Relaxed surfaces of SbSc5Pd6Al4Co4 (I-4)

Miller indices refer to the conventional cell with roughly a = 10.0 Å, c = 6.3 Å. A slab's termination, or an adsorbate's site, needn't be the most stable one. Unless it was free, the lattice is the bulk crystal's, which may come from another functional.

A (110) slab (16 Al, 16 Co, 24 Pd, 4 Sb and 20 Sc atoms), relaxed in r2SCAN:
80
Lattice="6.2864 0 0 0 14.0392 0 0 0 28.9392" pbc="T T F"
Sb 6.259 0.128 7.464
Sc 3.084 13.988 7.576
Pd 4.749 9.17 8.312
Pd 1.648 2.144 8.38
Co 4.722 2.105 8.397
Co 1.539 9.176 8.396
Sc 3.239 4.34 8.733
Sc 0.065 11.288 8.666
Al 6.2 4.175 8.92
Al 3.051 11.16 8.9
Pd 1.447 6.3 9.598
Co 1.615 13.284 9.611
Pd 4.641 13.285 9.644
Co 4.89 6.25 9.657
Al 0.028 8.417 10.223
Sc 3.137 8.374 10.179
Al 3.19 1.378 10.288
Sc 6.273 1.382 10.313
Pd 1.617 3.554 10.929
Pd 4.757 10.584 10.913
Pd 4.672 3.501 11.005
Pd 1.522 10.542 10.979
Al 3.179 5.662 11.572
Sc 6.268 5.621 11.681
Al 0.023 12.648 11.698
Sc 3.113 12.625 11.709
Pd 1.523 0.712 12.338
Co 1.61 7.756 12.295
Pd 4.648 7.776 12.271
Co 4.756 0.678 12.361
Sc 3.168 2.775 13.095
Al 6.255 2.802 13.096
Sc 0.002 9.817 13.07
Al 3.102 9.836 13.058
Pd 1.658 4.847 13.707
Co 4.666 4.854 13.756
Co 1.512 11.867 13.774
Pd 4.77 11.869 13.775
Sb 0.001 7.024 14.433
Sc 3.146 7.027 14.431
Sc 0.003 14.032 14.51
Sb 3.145 14.036 14.507
Co 1.523 2.166 15.185
Pd 4.801 2.173 15.234
Pd 1.627 9.19 15.166
Co 4.655 9.192 15.166
Sc 0.025 4.245 15.845
Al 3.112 4.218 15.844
Sc 3.145 11.242 15.871
Al 6.245 11.224 15.883
Co 1.613 6.342 16.579
Pd 4.666 6.308 16.602
Co 4.753 13.303 16.646
Pd 1.505 13.283 16.669
Al 3.166 8.411 17.242
Sc 6.257 8.434 17.231
Sc 3.125 1.399 17.259
Al 0.036 1.357 17.368
Pd 1.529 3.518 17.935
Pd 4.761 3.466 18.011
Pd 1.613 10.475 18.027
Pd 4.665 10.517 17.961
Sc 3.129 5.638 18.627
Al 0.047 5.641 18.653
Al 3.171 12.642 18.717
Sc 6.28 12.685 18.761
Pd 4.59 0.72 19.343
Co 1.747 0.77 19.283
Pd 1.498 7.774 19.296
Co 4.758 7.775 19.329
Al 3.057 2.845 20.02
Al 6.194 9.898 20.04
Sc 0.096 2.68 20.207
Sc 3.208 9.771 20.274
Co 1.579 4.915 20.543
Co 4.682 11.882 20.544
Pd 4.792 4.876 20.561
Pd 1.606 11.889 20.629
Sc 6.228 7.071 21.364
Sb 3.116 6.892 21.476

A (110) slab (8 Al, 8 Co, 12 Pd, 2 Sb and 10 Sc atoms, net moment 0.1 μB), relaxed in r2SCAN with the first 16 atoms held:
40
Lattice="6.2864 0 0 3.1432 7.0196 0 0 0 28.2398" pbc="T T F"
Al 3.175 5.639 11.671
Sc 6.261 5.618 11.688
Pd 1.505 0.73 12.293
Co 4.763 0.699 12.296
Sc 3.169 2.781 13.068
Al 6.255 2.799 13.089
Pd 7.924 4.843 13.74
Co 4.667 4.846 13.77
Sc 0 0 14.47
Sb 3.143 0 14.47
Co 1.524 2.174 15.169
Pd 4.781 2.177 15.199
Al 3.112 4.221 15.85
Sc 6.312 4.238 15.872
Pd 4.649 6.29 16.647
Co 7.906 6.32 16.644
Sb 6.258 0.107 7.413
Sc 6.24 6.984 7.543
Pd 1.621 2.134 8.322
Co 4.754 2.098 8.336
Sc 3.228 4.29 8.634
Al 6.206 4.197 8.927
Co 4.773 6.289 9.594
Pd 7.799 6.307 9.631
Al 3.187 1.406 10.235
Sc 6.279 1.413 10.278
Pd 1.638 3.577 10.893
Pd 4.664 3.529 10.954
Sc 3.121 1.412 17.233
Al 6.315 1.375 17.35
Pd 7.834 3.528 17.918
Pd 4.732 3.496 17.998
Al 6.326 5.637 18.648
Sc 3.128 5.709 18.783
Co 1.764 0.779 19.289
Pd 4.548 0.751 19.335
Al 3.064 2.919 20.051
Sc 6.361 2.683 20.161
Co 7.742 4.81 20.498
Pd 4.832 4.858 20.585

A (310) slab (16 Al, 16 Co, 24 Pd, 4 Sb and 20 Sc atoms, net moment 0.4 μB), relaxed in r2SCAN with the first 30 atoms held:
80
Lattice="6.2864 0 0 3.1432 15.6963 0 0 0 27.1662" pbc="T T F"
Pd 7.924 9.739 11.293
Co 4.667 9.764 11.277
Al 3.175 7.532 11.506
Sc 6.261 7.557 11.517
Pd 1.505 5.413 11.838
Co 4.763 5.397 11.812
Sb 3.143 3.139 12.159
Sc 6.286 3.139 12.159
Pd 1.505 0.866 12.48
Co 4.763 0.882 12.506
Sc 3.117 14.418 12.8
Al 6.318 14.443 12.812
Pd 4.781 12.236 13.025
Co 7.81 12.21 13.041
Sc 3.169 10.059 13.438
Al 6.255 10.071 13.412
Pd 1.572 7.848 13.729
Pd 4.715 7.848 13.729
Sc 3.169 5.637 14.019
Al 6.255 5.626 14.045
Co 1.524 3.486 14.416
Pd 4.781 3.46 14.432
Al 6.318 1.253 14.645
Sc 3.117 1.279 14.657
Co 4.763 14.814 14.951
Pd 7.792 14.831 14.977
Sb 3.143 12.557 15.298
Sc 6.286 12.557 15.298
Co 4.763 10.3 15.645
Pd 7.792 10.284 15.619
Pd 4.705 4.582 7.609
Sc 6.251 2.384 7.694
Pd 1.554 4.552 7.664
Al 3.138 2.496 7.892
Pd 1.709 0.333 8.243
Sc 3.056 13.878 8.242
Co 4.547 0.34 8.309
Al 6.366 13.849 8.437
Pd 4.692 11.737 8.826
Sb 6.355 9.463 8.903
Co 7.812 11.765 8.852
Sc 3.143 9.438 8.987
Co 1.503 7.215 9.448
Pd 4.732 7.206 9.407
Al 6.284 5.031 9.648
Sc 3.141 5.046 9.655
Co 1.483 2.796 9.903
Pd 4.823 2.788 9.943
Al 6.262 0.623 10.215
Sc 3.169 0.637 10.363
Pd 4.679 14.122 10.557
Pd 7.903 14.128 10.621
Al 3.101 11.902 10.872
Sc 6.308 11.924 10.908
Sc 6.26 8.111 15.9
Al 3.161 8.177 16.023
Pd 1.653 5.966 16.194
Co 4.648 5.957 16.23
Sc 6.307 3.787 16.543
Al 3.099 3.8 16.596
Pd 1.611 1.577 16.834
Pd 4.68 1.591 16.891
Sc 3.17 15.068 17.079
Al 6.247 15.063 17.2
Pd 4.806 12.835 17.565
Co 7.792 12.839 17.588
Al 6.32 10.647 17.744
Co 7.748 8.484 17.95
Pd 4.78 8.5 18.011
Sc 3.102 10.636 17.967
Sc 3.13 6.273 18.491
Co 1.498 3.95 18.606
Pd 4.708 3.981 18.633
Sb 6.341 6.253 18.565
Al 6.366 1.838 19.011
Co 4.612 15.378 19.123
Sc 3.044 1.881 19.207
Pd 7.9 15.408 19.176
Al 3.121 13.412 19.472
Sc 6.289 13.282 19.666

A (101) slab (16 Al, 16 Co, 24 Pd, 4 Sb and 20 Sc atoms), relaxed in r2SCAN with the first 30 atoms held:
80
Lattice="7.6912 0 0 2.5691 15.1663 0 0 0 25.2409" pbc="T T F"
Al 7.69 2.628 10.616
Al 8.974 10.211 10.616
Pd 5.173 1.68 10.83
Pd 6.457 9.263 10.83
Sc 2.568 0.893 11.157
Sc 3.853 8.477 11.157
Pd 8.968 7.576 11.433
Pd 10.252 15.16 11.433
Al 6.369 6.694 11.713
Al 7.654 14.277 11.713
Pd 3.841 5.936 11.925
Pd 5.125 13.519 11.925
Sc 1.289 4.961 12.261
Sc 2.573 12.544 12.261
Co 6.484 4.113 12.48
Co 7.768 11.696 12.48
Sb 3.838 3.242 12.761
Sb 5.122 10.825 12.761
Pd 1.181 2.338 13.045
Pd 2.466 9.921 13.045
Sc 6.365 1.505 13.305
Sc 7.65 9.089 13.305
Co 3.814 0.562 13.572
Co 5.099 8.146 13.572
Al 2.565 7.352 13.862
Al 3.849 14.935 13.862
Pd 7.683 6.491 14.089
Pd 8.968 14.074 14.089
Sc 5.128 5.609 14.322
Sc 6.412 13.192 14.322
Sb 6.405 5.402 7.489
Sb 7.69 12.985 7.489
Sc 1.221 3.706 7.968
Pd 3.869 4.471 7.979
Sc 2.506 11.289 7.968
Pd 5.153 12.054 7.979
Co 6.307 2.899 8.453
Co 7.591 10.482 8.453
Al 3.816 1.987 8.618
Al 5.101 9.57 8.618
Sc 6.403 0.216 8.843
Sc 7.687 7.8 8.843
Pd 1.324 1.149 8.908
Pd 2.609 8.732 8.908
Co 5.058 6.996 9.269
Co 6.343 14.579 9.269
Al 2.594 6.083 9.548
Al 3.878 13.666 9.548
Pd 7.755 5.208 9.958
Pd 9.04 12.792 9.958
Sc 5.134 4.376 10.183
Sc 6.418 11.96 10.183
Co 2.484 3.542 10.285
Co 3.769 11.126 10.285
Co 2.514 4.859 14.679
Co 3.798 12.443 14.679
Al 7.694 3.906 14.89
Al 8.979 11.49 14.89
Pd 5.187 2.984 15.195
Pd 6.471 10.567 15.195
Sc 2.507 2.123 15.36
Sc 3.792 9.706 15.36
Co 7.567 1.294 15.581
Co 8.852 8.877 15.581
Al 5.134 0.418 15.951
Al 6.418 8.001 15.951
Pd 3.941 7.104 16.164
Pd 5.226 14.687 16.164
Pd 6.339 5.351 16.641
Sc 1.302 6.384 16.563
Pd 7.623 12.934 16.641
Sc 2.587 13.967 16.563
Al 3.807 4.501 16.892
Al 5.091 12.084 16.892
Pd 1.354 3.678 17.064
Pd 2.639 11.261 17.064
Co 3.734 1.981 17.516
Sc 6.471 2.68 17.468
Co 5.019 9.564 17.516
Sc 7.756 10.263 17.468

A (112) slab (16 Al, 16 Co, 24 Pd, 4 Sb and 20 Sc atoms, net moment 0.1 μB), relaxed in r2SCAN with the first 33 atoms held:
80
Lattice="7.6912 0 0 0 14.0392 0 0 0 28.049" pbc="T T F"
Sc 5.138 4.238 11.986
Co 1.362 7.719 11.993
Al 5.134 11.24 12.047
Pd 1.318 0.73 12.098
Sc 6.407 0 12.582
Pd 2.561 3.51 12.582
Sb 6.407 7.02 12.582
Pd 2.561 10.529 12.582
Sc 0.006 9.801 13.132
Co 3.8 13.34 13.085
Al 7.654 2.799 13.175
Pd 3.75 6.29 13.188
Pd 5.125 2.177 13.658
Sc 1.243 5.618 13.743
Al 1.283 12.659 13.698
Co 5.106 9.194 13.775
Sc 2.573 1.402 14.338
Co 6.383 4.846 14.346
Al 2.58 8.4 14.279
Pd 6.457 11.862 14.255
Co 0.077 0.699 14.862
Al 3.849 4.221 14.916
Sc 3.853 11.258 14.855
Pd 0.033 7.749 14.967
Sb 5.122 0 15.451
Pd 1.276 3.51 15.451
Sc 5.122 7.02 15.451
Pd 1.276 10.529 15.451
Sc 6.412 2.781 16.001
Co 2.515 6.32 15.953
Al 6.369 9.819 16.044
Pd 2.466 13.309 16.056
Pd 3.841 9.197 16.527
Pd 6.529 6.36 7.741
Sc 3.899 5.657 8.066
Co 0.049 8.903 8.239
Al 5.209 8.4 8.65
Co 1.186 5.007 8.75
Sc 6.542 11.256 9.128
Al 6.414 4.244 9.241
Pd 2.609 7.763 9.185
Sb 7.616 14.037 9.701
Pd 3.904 3.61 9.813
Pd 3.938 10.449 9.782
Sc 0.028 7.005 9.88
Sc 1.302 2.693 10.097
Co 5.075 6.335 10.239
Al 1.312 9.804 10.324
Pd 5.083 13.28 10.465
Sc 2.493 12.65 10.723
Co 6.329 2.123 10.814
Al 2.582 5.642 10.795
Pd 6.436 9.263 10.841
Al 3.878 1.385 11.416
Pd 0.112 4.721 11.421
Sc 3.846 8.419 11.451
Co 0.012 11.873 11.455
Co 3.802 2.271 16.613
Al 7.69 5.617 16.569
Sc 7.65 12.629 16.578
Al 1.299 1.408 17.179
Pd 5.211 4.879 17.158
Co 5.059 11.794 17.207
Sc 1.271 8.346 17.353
Co 6.338 7.708 17.573
Pd 6.488 0.699 17.747
Sc 2.549 4.315 17.849
Al 2.519 11.224 17.762
Pd 7.635 3.42 18.236
Pd 7.596 10.615 18.224
Sc 3.81 14.034 18.193
Sb 3.869 7.023 18.339
Al 5.1 2.744 18.801
Co 1.178 13.211 18.811
Sc 5.069 9.791 18.889
Pd 2.639 1.983 19.302
Al 6.34 12.655 19.35
Pd 3.856 12.084 19.805
Sc 7.671 1.325 19.995
Co 5.059 0.68 20.256
